Relaxed point defects in LaKTe2 (R-3m)

Each is one defect in a periodic cell, named by the atoms that it adds and removes. Nearby atoms may have rearranged, and its site needn't be the most stable one. Unless it was free, the lattice is the bulk crystal's, which may come from another functional.

K in place of one Te atom (K13La12Te23, charge +1), relaxed in r2SCAN+rVV10:
48
Lattice="-9.3712 2.7052 -8.0733 -2.3428 -9.4684 -8.0733 -11.7141 1.3526 8.0733" pbc="T T T"
La -11.715 -6.763 -16.108
K -11.675 -3.564 -12.172
K -11.746 -6.772 -11.501
Te -7.03 -6.763 -9.784
Te -14.025 -2.715 -9.845
Te -9.368 -2.706 -9.782
La -18.771 -5.404 -8.066
La -14.068 -5.39 -7.998
La -9.366 -5.408 -7.976
La -4.666 -5.399 -8.045
La -11.722 -1.345 -8.028
La -7.008 -1.339 -8.044
Te -14.181 -0.071 -6.359
Te -9.368 -8.121 -6.263
Te -16.419 -4.055 -6.309
Te -11.716 -4.049 -6.264
Te -7.004 -4.044 -6.275
Te -4.642 -8.127 -6.168
Te -21.133 -4.089 -6.172
Te -9.36 0.045 -6.171
K -12.15 1.101 -4.131
K -6.589 1.146 -4.102
K -16.357 -6.772 -4.014
K -11.741 -6.776 -4.035
K -7.02 -6.734 -4.012
K -18.751 -2.712 -3.991
K -14.092 -2.746 -4.017
K -9.349 -2.711 -4.013
K -4.655 -2.687 -4.013
K -16.459 1.345 -4.017
Te -9.43 -5.444 -1.804
Te -16.411 -1.358 -1.773
Te -11.653 -1.373 -1.797
Te -7.025 -1.317 -1.771
Te -14.045 2.774 -1.799
Te -14.067 -5.428 -1.75
Te -2.338 -1.347 -1.733
Te -18.764 2.709 -1.748
La -7.09 -4.097 -0.067
La -14.004 0.034 -0.105
La -11.726 -4.087 0.005
La -4.683 -0.007 0.049
La -9.362 -0.01 0.07
Te -14.022 -2.591 1.706
Te -16.284 1.326 1.708
Te -9.378 -2.723 1.758
Te -11.7 1.363 1.753
K -11.696 -1.314 4.058

K in place of one Te atom (K13La12Te23, charge +3), loosely relaxed in r2SCAN+rVV10:
48
Lattice="-9.3712 2.7052 -8.0733 -2.3428 -9.4684 -8.0733 -11.7141 1.3526 8.0733" pbc="T T T"
K -11.71 -3.775 -12.316
Te -14.028 -2.844 -9.857
Te -7.13 -6.748 -9.788
Te -9.417 -2.811 -9.787
K -11.773 -6.717 -9.627
La -18.836 -5.405 -8.144
La -11.727 -1.361 -8.067
La -9.386 2.688 -8.065
La -14.452 -5.185 -7.739
La -8.967 -5.183 -7.721
Te -9.485 -8.057 -6.443
Te -11.718 -4.193 -6.442
Te -14.161 -0.062 -6.384
Te -4.692 -8.1 -6.287
Te -21.117 -4.078 -6.28
Te -9.357 -0.022 -6.287
Te -16.662 -3.929 -6.146
Te -6.749 -3.906 -6.142
K -11.932 1.222 -4.257
K -6.787 1.218 -4.229
K -11.734 -6.776 -4.069
K -7.037 -6.769 -4.072
K -9.378 -2.72 -4.075
K -16.411 -6.798 -4.026
K -14.026 -2.694 -4.034
K -4.547 -2.63 -3.974
K -16.376 1.374 -4.039
K -18.861 -2.763 -3.873
Te -9.396 -5.429 -1.86
Te -14.068 -5.445 -1.837
Te -16.382 -1.342 -1.825
Te -11.568 -1.295 -1.811
Te -7.123 -1.271 -1.791
Te -18.776 2.706 -1.838
Te -13.93 2.804 -1.807
Te -2.342 -1.358 -1.748
La -11.751 -4.142 -0.074
La -7.062 -4.075 -0.127
La -16.3 -4.038 -0.055
La -14.002 0.034 -0.133
La -18.673 0.07 -0.051
La -4.698 -0.009 -0.001
La -9.363 -0.441 0.309
Te -11.588 1.419 1.589
Te -13.992 -2.607 1.666
Te -16.283 1.357 1.671
Te -9.394 -2.98 1.912
K -11.743 -1.349 4.046

K in place of one Te atom (K13La12Te23, charge +2, atomic moments summing to 0.3 μB), loosely relaxed in r2SCAN+rVV10:
48
Lattice="-9.3712 2.7052 -8.0733 -2.3428 -9.4684 -8.0733 -11.7141 1.3526 8.0733" pbc="T T T"
K -11.67 -3.52 -12.177
K -11.742 -6.775 -11.73
Te -7.046 -6.754 -9.772
Te -14.024 -2.747 -9.839
Te -9.371 -2.72 -9.773
La -18.782 -5.408 -8.069
La -14.134 -5.35 -7.952
La -11.723 -1.349 -8.019
La -9.385 2.696 -8.047
La -9.283 -5.358 -7.92
Te -14.198 -0.079 -6.374
Te -9.387 -8.111 -6.277
Te -11.717 -4.069 -6.278
Te -16.448 -4.043 -6.274
Te -4.646 -8.12 -6.164
Te -21.134 -4.085 -6.162
Te -6.976 -4.024 -6.244
Te -9.357 0.035 -6.165
K -12.194 1.081 -4.129
K -6.544 1.124 -4.104
K -16.354 -6.785 -4.01
K -11.743 -6.777 -4.029
K -7.033 -6.732 -4.014
K -18.755 -2.709 -3.966
K -14.084 -2.745 -4.01
K -9.349 -2.727 -4.016
K -4.648 -2.684 -4.005
K -16.455 1.349 -4.011
Te -9.434 -5.448 -1.796
Te -16.402 -1.352 -1.773
Te -11.619 -1.362 -1.796
Te -7.049 -1.302 -1.765
Te -14.023 2.795 -1.795
Te -14.073 -5.428 -1.747
Te -2.354 -1.356 -1.725
Te -18.765 2.706 -1.749
La -7.092 -4.095 -0.083
La -13.992 0.04 -0.119
La -11.733 -4.092 0
La -16.367 -4.036 0.019
La -18.706 0.025 0.017
La -9.362 -0.093 0.117
La -4.688 -0.006 0.058
Te -14.025 -2.575 1.69
Te -16.271 1.316 1.691
Te -11.678 1.373 1.734
Te -9.384 -2.754 1.794
K -11.706 -1.309 4.064

K in place of one La atom (K13La11Te24, charge -2), relaxed in r2SCAN+rVV10:
48
Lattice="-9.3712 2.7052 -8.0733 -2.3428 -9.4684 -8.0733 -11.7141 1.3526 8.0733" pbc="T T T"
K -11.723 -4.088 -12.156
Te -11.713 -6.767 -9.861
Te -7.038 -6.764 -9.88
Te -9.377 -2.723 -9.88
Te -14.072 -2.731 -9.848
La -4.661 -5.458 -8.075
La -18.799 -5.419 -8.061
La -14.06 -5.414 -8.077
La -9.367 -5.413 -8.08
La -16.401 -1.357 -8.075
La -11.674 -1.313 -8.085
La -7.061 -1.316 -8.074
K -9.374 2.701 -8.073
Te -9.397 -8.115 -6.307
Te -16.367 -4.061 -6.296
Te -11.726 -4.089 -6.309
Te -7.037 -4.069 -6.325
Te -14.056 -0.003 -6.305
Te -4.842 -8.034 -6.216
Te -20.927 -3.967 -6.206
Te -9.376 -0.181 -6.216
K -4.759 -2.748 -4.065
K -14.037 -2.643 -4.054
K -16.339 1.335 -4.055
K -11.679 1.37 -4.091
K -7.058 1.361 -4.084
K -16.37 -6.781 -3.992
K -11.751 -6.788 -3.985
K -7.092 -6.751 -4.019
K -9.394 -2.775 -4.022
K -18.67 -2.67 -4.011
Te -14.053 -5.236 -1.858
Te -2.504 -1.451 -1.868
Te -18.588 2.619 -1.854
Te -9.374 -5.414 -1.773
Te -7.059 -1.357 -1.779
Te -11.704 -1.332 -1.769
Te -14.034 2.699 -1.77
Te -16.392 -1.348 -1.748
La -11.751 -4.106 0.009
La -14.057 -0.001 0.002
La -9.372 -0.005 0
La -4.627 0.007 -0.014
Te -14.054 -2.694 1.8
Te -9.355 -2.685 1.776
Te -16.391 1.345 1.8
Te -11.714 1.349 1.788
K -11.707 -1.327 4.081

K in place of one La atom (K13La11Te24, charge -1, atomic moments summing to 0.6 μB), relaxed in r2SCAN+rVV10:
48
Lattice="-9.3712 2.7052 -8.0733 -2.3428 -9.4684 -8.0733 -11.7141 1.3526 8.0733" pbc="T T T"
K -11.719 -4.085 -12.148
Te -11.723 -6.772 -9.868
Te -7.032 -6.753 -9.874
Te -14.082 -2.735 -9.857
Te -9.364 -2.718 -9.873
La -14.06 -5.411 -8.075
La -9.39 -5.425 -8.101
La -4.672 -5.437 -8.075
La -11.701 -1.328 -8.109
La -7.046 -1.332 -8.074
K -9.373 2.701 -8.074
La -18.773 -5.407 -8.038
Te -9.383 -8.11 -6.311
Te -16.363 -4.059 -6.288
Te -11.713 -4.081 -6.312
Te -7.048 -4.074 -6.308
Te -14.046 0.003 -6.313
Te -4.85 -8.028 -6.222
Te -20.94 -3.978 -6.213
Te -9.371 -0.193 -6.222
K -4.751 -2.746 -4.054
K -14.024 -2.638 -4.074
K -16.328 1.343 -4.076
K -11.689 1.364 -4.081
K -7.051 1.361 -4.078
K -16.377 -6.779 -3.997
K -11.74 -6.782 -3.994
K -7.103 -6.762 -3.999
K -9.406 -2.78 -4.002
K -18.677 -2.671 -4.021
Te -14.058 -5.225 -1.853
Te -2.489 -1.438 -1.862
Te -18.58 2.612 -1.851
Te -9.384 -5.421 -1.764
Te -7.065 -1.357 -1.787
Te -16.383 -1.343 -1.765
Te -11.715 -1.339 -1.766
Te -14.046 2.692 -1.765
La -11.726 -4.09 0.032
La -7.031 -4.062 -0.002
La -14.036 0.007 0.023
La -9.373 -0.008 0.001
La -4.654 -0.007 -0.04
Te -14.064 -2.7 1.797
Te -9.349 -2.682 1.782
Te -16.396 1.335 1.795
Te -11.706 1.355 1.796
K -11.709 -1.33 4.075

La in place of one Te atom (K12La13Te23, charge +1, atomic moments summing to 1.8 μB), loosely relaxed in r2SCAN+rVV10:
48
Lattice="-9.3712 2.7052 -8.0733 -2.3428 -9.4684 -8.0733 -11.7141 1.3526 8.0733" pbc="T T T"
K -11.67 -4.025 -12.176
Te -7.052 -6.748 -9.85
Te -14.001 -2.705 -9.906
Te -9.373 -2.729 -9.85
La -18.73 -5.391 -8.123
La -11.682 -1.312 -8.143
La -9.38 -5.414 -8.026
La -14.179 -5.065 -7.738
Te -4.626 -8.088 -6.355
Te -21.068 -4.052 -6.358
Te -14.156 -0.053 -6.447
Te -9.321 0.039 -6.353
Te -7.011 -4.05 -6.338
Te -9.209 -8.102 -6.237
Te -16.579 -3.92 -6.182
Te -11.623 -3.926 -6.237
K -11.927 1.238 -4.555
K -16.385 -6.744 -4.068
K -11.669 -6.738 -4.095
K -6.928 -6.728 -4.06
K -4.647 -2.684 -4.087
K -9.286 -2.641 -4.06
K -6.976 1.379 -4.101
K -14.028 -2.621 -4.025
K -16.315 1.336 -4.02
K -18.816 -2.742 -3.934
Te -14.031 -5.368 -1.85
Te -9.377 -5.415 -1.876
Te -16.349 -1.324 -1.798
Te -7.003 -1.299 -1.832
Te -2.297 -1.325 -1.842
Te -11.581 -1.25 -1.779
Te -18.693 2.707 -1.848
Te -13.903 2.768 -1.778
La -10.753 1.912 -1.557
La -13.999 -8.082 -0.085
La -7.06 -4.074 -0.134
La -4.636 0.011 -0.07
La -11.688 -4.06 -0.047
La -16.371 -4.029 -0.049
La -18.702 0.008 -0.047
La -14.026 0.019 0.005
La -9.137 -0.255 0.338
Te -11.598 1.428 1.632
Te -14.011 -2.7 1.737
Te -16.371 1.388 1.737
Te -9.342 -2.919 1.887
K -11.688 -1.348 4.003

La in place of one Te atom (K12La13Te23, charge +3, atomic moments summing to 0.9 μB), loosely relaxed in r2SCAN+rVV10:
48
Lattice="-9.3712 2.7052 -8.0733 -2.3428 -9.4684 -8.0733 -11.7141 1.3526 8.0733" pbc="T T T"
K -11.629 -3.839 -12.356
Te -6.971 -6.789 -9.892
Te -16.093 -6.619 -9.8
Te -9.462 -2.755 -9.779
Te -13.978 -3.076 -9.733
La -12.662 -6.094 -9.079
La -18.831 -5.407 -8.164
La -9.026 -5.371 -7.971
La -11.697 -1.372 -8.029
La -14.716 -5.084 -7.259
Te -11.704 -4.279 -6.454
Te -9.381 -8.148 -6.442
Te -21.119 -4.055 -6.376
Te -14.12 -0.083 -6.377
Te -4.629 -8.123 -6.328
Te -6.831 -4.017 -6.261
Te -9.328 -0.027 -6.324
Te -16.963 -3.755 -5.972
K -11.798 1.219 -4.273
K -11.629 -6.85 -4.081
K -6.994 -6.796 -4.127
K -9.325 -2.754 -4.135
K -4.533 -2.73 -4.094
K -6.936 1.34 -4.127
K -16.347 1.354 -4.08
K -16.441 -6.87 -4.006
K -14.075 -2.658 -4.015
K -19.013 -2.571 -3.844
Te -14.031 -5.461 -1.926
Te -9.323 -5.451 -1.899
Te -6.921 -1.422 -1.916
Te -11.625 -1.334 -1.907
Te -18.729 2.651 -1.856
Te -2.315 -1.455 -1.802
Te -16.381 -1.324 -1.831
La -11.694 -4.11 -0.155
La -13.998 0.016 -0.151
La -16.287 -4.061 -0.093
La -7.07 -4.062 -0.106
La -9.22 -0.29 -0.073
La -4.62 -0.038 -0.054
La -18.685 0.011 -0.02
Te -11.477 1.433 1.495
Te -13.945 -2.63 1.629
Te -9.376 -2.77 1.732
Te -16.283 1.374 1.677
K -11.686 -1.346 3.982
La -11.695 1.317 8.002

La in place of one Te atom (K12La13Te23, charge +5), loosely relaxed in r2SCAN+rVV10:
48
Lattice="-9.3712 2.7052 -8.0733 -2.3428 -9.4684 -8.0733 -11.7141 1.3526 8.0733" pbc="T T T"
K -11.69 -3.801 -12.44
Te -7.058 -6.738 -9.835
Te -15.822 -6.569 -9.746
Te -13.911 -3.169 -9.654
Te -9.591 -2.907 -9.747
La -12.551 -6.066 -9.009
La -18.867 -5.39 -8.21
La -11.702 -1.324 -7.997
La -8.863 -5.236 -7.762
La -14.776 -5.048 -7.142
Te -9.552 -8.071 -6.613
Te -4.663 -8.107 -6.365
Te -11.747 -4.307 -6.433
Te -21.099 -4.061 -6.393
Te -14.176 -0.088 -6.401
Te -9.309 -0.026 -6.322
Te -6.682 -3.939 -6.171
Te -17.023 -3.79 -5.936
K -11.849 1.232 -4.355
K -6.806 1.285 -4.223
K -11.661 -6.873 -4.067
K -6.953 -6.801 -4.12
K -9.303 -2.735 -4.132
K -4.451 -2.623 -4.095
K -16.412 1.354 -4.144
K -16.514 -6.86 -3.956
K -14.086 -2.627 -4.004
K -19.046 -2.6 -3.777
Te -14.054 -5.473 -1.967
Te -9.313 -5.469 -1.952
Te -11.584 -1.293 -1.952
Te -6.977 -1.406 -1.896
Te -16.384 -1.299 -1.853
Te -18.741 2.643 -1.88
Te -2.33 -1.444 -1.77
La -11.721 -4.151 -0.216
La -7.064 -4.088 -0.157
La -13.978 0.007 -0.196
La -16.258 -4.048 -0.13
La -4.658 -0.021 -0.06
La -18.656 0.043 -0.038
La -9.29 -0.504 0.053
Te -11.448 1.467 1.453
Te -13.917 -2.608 1.574
Te -16.232 1.397 1.597
Te -9.397 -2.949 1.782
K -11.717 -1.402 4.007
La -11.713 1.324 8

La in place of one Te atom (K12La13Te23, charge -1), loosely relaxed in r2SCAN+rVV10:
48
Lattice="-9.3712 2.7052 -8.0733 -2.3428 -9.4684 -8.0733 -11.7141 1.3526 8.0733" pbc="T T T"
K -11.306 -3.721 -12.387
La -13.224 -5.837 -10.564
Te -14.045 -2.785 -9.958
Te -9.329 -2.739 -9.859
Te -7.023 -6.804 -9.764
La -9.532 -5.455 -8.107
La -18.625 -5.433 -8.117
La -11.724 -1.482 -8.097
La -4.674 -5.423 -8.018
La -14 -5.403 -7.855
Te -20.988 -4.081 -6.358
Te -9.31 -0.08 -6.353
Te -9.385 -8.142 -6.293
Te -7.052 -4.088 -6.347
Te -14.111 -0.099 -6.347
Te -16.443 -4.017 -6.229
Te -11.603 -4.013 -6.107
Te -4.534 -8.196 -6.021
K -11.785 0.87 -4.294
K -7.127 -6.713 -4.125
K -4.671 -2.691 -4.051
K -16.39 1.312 -4.057
K -16.411 -6.777 -4.011
K -11.724 -6.794 -4.013
K -14.068 -2.788 -4.021
K -18.703 -2.719 -4.013
K -9.236 -2.694 -4.001
K -7.027 1.384 -4.023
Te -13.926 2.745 -1.907
Te -9.357 -5.441 -1.833
Te -16.335 -1.387 -1.778
Te -11.664 -1.367 -1.815
Te -18.69 2.671 -1.775
Te -14.068 -5.456 -1.742
Te -2.323 -1.379 -1.724
Te -6.971 -1.291 -1.749
La -11.67 -4.07 -0.056
La -7.029 -4.094 -0.064
La -18.667 -0.039 -0.018
La -13.958 0.087 -0.04
La -9.41 0.116 -0.041
La -21.027 4.002 0.019
La -4.649 -0.027 0.059
Te -9.369 -2.681 1.713
Te -14.012 -2.609 1.688
Te -16.356 1.353 1.763
Te -11.707 1.278 1.904
K -11.672 -1.345 4.06

La in place of one Te atom (K12La13Te23, charge +2, atomic moments summing to 1.4 μB), loosely relaxed in r2SCAN+rVV10:
48
Lattice="-9.3712 2.7052 -8.0733 -2.3428 -9.4684 -8.0733 -11.7141 1.3526 8.0733" pbc="T T T"
K -11.631 -3.914 -12.321
Te -6.966 -6.796 -9.902
Te -13.995 -2.938 -9.816
Te -9.435 -2.738 -9.784
La -12.695 -6.127 -9.061
La -18.814 -5.413 -8.143
La -11.704 -1.372 -8.061
La -9.059 -5.39 -7.989
La -14.691 -5.073 -7.425
Te -11.7 -4.253 -6.46
Te -9.347 -8.157 -6.404
Te -4.636 -8.124 -6.356
Te -21.115 -4.055 -6.38
Te -14.093 -0.073 -6.362
Te -6.851 -4.033 -6.274
Te -9.33 -0.032 -6.334
Te -16.922 -3.788 -5.961
K -11.754 1.257 -4.253
K -11.638 -6.843 -4.092
K -6.969 -6.796 -4.115
K -9.328 -2.756 -4.13
K -4.557 -2.754 -4.07
K -16.332 1.35 -4.067
K -6.995 1.371 -4.093
K -16.409 -6.845 -4.039
K -14.06 -2.685 -4.028
K -19 -2.575 -3.862
Te -14.018 -5.457 -1.903
Te -9.32 -5.458 -1.889
Te -6.939 -1.414 -1.896
Te -11.629 -1.33 -1.895
Te -2.302 -1.434 -1.82
Te -16.366 -1.334 -1.823
Te -18.722 2.653 -1.847
Te -13.844 2.804 -1.773
La -16.296 -4.067 -0.09
La -11.681 -4.1 -0.138
La -7.055 -4.069 -0.09
La -13.991 0.011 -0.115
La -4.621 -0.043 -0.062
La -9.236 -0.238 -0.045
La -18.683 0.002 -0.018
Te -11.521 1.415 1.541
Te -9.367 -2.762 1.737
Te -13.958 -2.663 1.653
Te -16.306 1.363 1.705
K -11.679 -1.336 3.965
La -11.69 1.318 8.005

La in place of one Te atom (K12La13Te23, charge +4, atomic moments summing to 0.4 μB), loosely relaxed in r2SCAN+rVV10:
48
Lattice="-9.3712 2.7052 -8.0733 -2.3428 -9.4684 -8.0733 -11.7141 1.3526 8.0733" pbc="T T T"
K -11.651 -3.822 -12.387
Te -6.99 -6.789 -9.872
Te -9.512 -2.845 -9.752
Te -15.987 -6.577 -9.747
Te -13.98 -3.112 -9.692
La -12.76 -6.098 -9.219
La -18.873 -5.371 -8.156
La -11.698 -1.366 -8.024
La -8.929 -5.353 -7.888
La -14.748 -5.06 -7.117
Te -11.713 -4.353 -6.527
Te -9.378 -8.147 -6.449
Te -21.135 -4.024 -6.398
Te -14.135 -0.112 -6.386
Te -4.626 -8.12 -6.336
Te -9.323 -0.034 -6.335
Te -6.781 -4.004 -6.239
Te -17.032 -3.722 -5.951
K -11.818 1.229 -4.329
K -6.929 1.353 -4.155
K -11.628 -6.866 -4.084
K -6.977 -6.797 -4.123
K -9.318 -2.744 -4.138
K -4.517 -2.699 -4.1
K -16.354 1.335 -4.094
K -16.484 -6.878 -3.979
K -14.055 -2.624 -3.982
K -19.036 -2.566 -3.803
Te -14.031 -5.46 -1.958
Te -9.331 -5.452 -1.925
Te -6.929 -1.414 -1.909
Te -11.574 -1.25 -1.909
Te -18.723 2.645 -1.867
Te -2.311 -1.471 -1.806
Te -16.364 -1.314 -1.825
La -11.703 -4.102 -0.19
La -16.265 -4.067 -0.11
La -7.083 -4.075 -0.125
La -4.608 -0.055 -0.052
La -13.988 0.014 -0.134
La -9.203 -0.362 0.005
La -18.676 0.019 -0.032
Te -11.439 1.45 1.459
Te -13.938 -2.625 1.613
Te -16.279 1.396 1.652
Te -9.386 -2.819 1.752
K -11.69 -1.367 3.985
La -11.701 1.317 7.99

La in place of one Te atom (K12La13Te23, charge -2, atomic moments summing to 0.3 μB), relaxed in r2SCAN+rVV10:
48
Lattice="-9.3712 2.7052 -8.0733 -2.3428 -9.4684 -8.0733 -11.7141 1.3526 8.0733" pbc="T T T"
K -11.687 -3.94 -12.261
Te -7.123 -6.76 -9.869
Te -14.004 -2.762 -9.877
Te -9.417 -2.791 -9.87
La -11.774 -6.767 -9.658
La -18.647 -5.416 -8.13
La -4.778 -5.415 -8.112
La -11.725 -1.43 -8.095
La -7.083 -1.426 -8.114
La -9.686 -5.592 -7.986
La -13.8 -5.54 -7.924
Te -21.047 -4.038 -6.395
Te -4.673 -8.118 -6.341
Te -16.345 -4.059 -6.335
Te -7.108 -4.1 -6.33
Te -14.088 -0.016 -6.347
Te -9.368 0.009 -6.342
Te -9.255 -8.174 -6.087
Te -11.704 -3.929 -6.083
K -11.831 1.28 -4.201
K -6.91 1.313 -4.187
K -18.755 -2.709 -4.077
K -11.715 -6.768 -4.026
K -6.943 -6.754 -4.018
K -16.467 -6.733 -4.019
K -14.082 -2.664 -4.015
K -4.718 -2.72 -4.05
K -9.322 -2.634 -4.013
K -16.376 1.308 -4.015
Te -14.07 -5.38 -1.788
Te -9.357 -5.401 -1.825
Te -16.407 -1.356 -1.786
Te -2.362 -1.365 -1.77
Te -11.657 -1.254 -1.798
Te -7.048 -1.277 -1.802
Te -18.721 2.678 -1.789
Te -13.939 2.708 -1.797
La -14.042 -8.109 -0.054
La -7.018 -4.05 -0.058
La -11.672 -3.972 -0.055
La -13.984 0.041 -0.023
La -4.755 0.03 -0.023
La -9.356 0.31 0.131
Te -14.076 -2.694 1.706
Te -9.344 -2.647 1.731
Te -16.398 1.33 1.703
Te -11.823 1.29 1.989
K -11.717 -1.427 4.053

La in place of one K atom (K11La13Te24, charge +2), loosely relaxed in r2SCAN+rVV10:
48
Lattice="-9.3712 2.7052 -8.0733 -2.3428 -9.4684 -8.0733 -11.7141 1.3526 8.0733" pbc="T T T"
K -11.699 -4.087 -12.115
Te -11.708 -6.762 -9.798
Te -7.055 -6.79 -9.812
Te -14.024 -2.72 -9.814
Te -9.407 -2.721 -9.812
La -18.732 -5.41 -8.095
La -14.061 -5.414 -8.058
La -9.358 -5.406 -8.054
La -11.716 -1.337 -8.038
Te -21.084 -4.062 -6.356
Te -4.653 -8.089 -6.342
Te -16.426 -4.049 -6.331
Te -6.986 -4.039 -6.34
Te -14.083 -0.018 -6.304
Te -9.332 0.013 -6.341
Te -9.458 -8.063 -6.11
Te -11.707 -4.161 -6.114
K -16.498 -6.777 -4.031
La -11.711 -6.763 -4.042
K -6.924 -6.749 -4.049
K -18.759 -2.719 -4.04
K -4.683 -2.706 -4.041
K -14.092 -2.644 -4.041
K -9.304 -2.624 -4.048
K -16.361 1.286 -4.038
K -11.691 1.364 -4.041
K -7.039 1.379 -4.038
Te -13.964 -5.467 -1.969
Te -9.463 -5.467 -1.975
Te -18.745 2.809 -1.968
Te -16.369 -1.338 -1.773
Te -11.705 -1.324 -1.752
Te -14.024 2.695 -1.754
Te -2.379 -1.375 -1.741
Te -7.023 -1.317 -1.738
La -11.706 -4.055 -0.022
La -7.026 -4.059 -0.033
La -16.408 -4.048 -0.044
La -18.737 -0.018 -0.04
La -14.054 -0.001 0.029
La -9.376 -0.004 0.016
La -4.671 -0.012 0.04
Te -14.056 -2.745 1.73
Te -9.376 -2.737 1.743
Te -16.43 1.367 1.736
Te -11.617 1.407 1.969
K -11.775 -1.437 4.039
La -11.723 1.346 8.046
